Relaxed surfaces of AlZnRh2 (Fm-3m)

Miller indices refer to the conventional cell with roughly a = 6.0 Å. A slab's termination, or an adsorbate's site, needn't be the most stable one. Unless it was free, the lattice is the bulk crystal's, which may come from another functional.

A (110) slab with H2O added as an adsorbate (Al8H2ORh16Zn8), relaxed in r2SCAN with the first 16 atoms held:
35
Lattice="4.2119 5.9565 0 -4.2119 5.9565 0 0 0 20.6578" pbc="T T F"
Zn 0 2.978 5.813
Zn 0 8.935 5.813
Al 0 0 5.962
Rh -2.106 4.46 5.99
Rh 2.106 4.46 5.99
Al 0 5.956 5.962
Rh -2.106 7.453 5.99
Rh 2.106 7.453 5.99
Rh 0 1.501 8.029
Al -2.106 2.978 8.041
Al 2.106 2.978 8.041
Rh 0 4.456 8.029
Zn -2.106 5.956 8.03
Zn 2.106 5.956 8.03
Rh 0 7.457 8.029
Rh 0 10.412 8.029
Zn 0.001 2.982 10.119
Rh -2.12 4.478 10.121
Rh 2.12 4.479 10.125
Al 0.001 5.952 10.112
Rh -2.104 7.434 10.119
Rh 2.106 7.432 10.118
Zn 0 8.945 10.145
Al 0.001 11.903 10.14
Rh 0.002 1.493 12.163
Al -2.097 2.971 12.17
Al 2.103 2.974 12.18
Rh -0.001 4.473 12.152
Rh 0.002 7.423 12.159
Rh 0 10.412 12.248
Zn -2.102 5.962 12.318
Zn 2.105 5.957 12.327
O -0.002 10.615 14.638
H 0.048 11.581 14.65
H 0.879 10.32 14.897

A (110) slab with H2O added as an adsorbate (Al8H2ORh16Zn8), relaxed in r2SCAN with the first 16 atoms held:
35
Lattice="4.2119 5.9565 0 -4.2119 5.9565 0 0 0 20.6578" pbc="T T F"
Zn 0 2.978 5.813
Zn 0 8.935 5.813
Al 0 0 5.962
Rh -2.106 4.46 5.99
Rh 2.106 4.46 5.99
Al 0 5.956 5.962
Rh -2.106 7.453 5.99
Rh 2.106 7.453 5.99
Rh 0 1.501 8.029
Al -2.106 2.978 8.041
Al 2.106 2.978 8.041
Rh 0 4.456 8.029
Zn -2.106 5.956 8.03
Zn 2.106 5.956 8.03
Rh 0 7.457 8.029
Rh 0 10.412 8.029
Zn 0.005 2.978 10.12
Rh -2.107 4.476 10.115
Rh 2.107 4.472 10.147
Al -0.001 5.96 10.101
Rh -2.105 7.441 10.147
Rh 2.104 7.437 10.115
Zn -0.004 8.935 10.126
Al -0.001 11.909 10.099
Rh -0.014 1.469 12.141
Rh -0.015 4.487 12.142
Al -2.101 2.978 12.178
Rh 0.019 7.429 12.156
Rh 0.018 10.442 12.154
Zn 2.108 5.949 12.337
Zn -2.104 5.964 12.339
Al -2.09 8.934 12.298
O 1.939 2.982 14.398
H 1.334 2.244 14.588
H 1.442 3.793 14.601
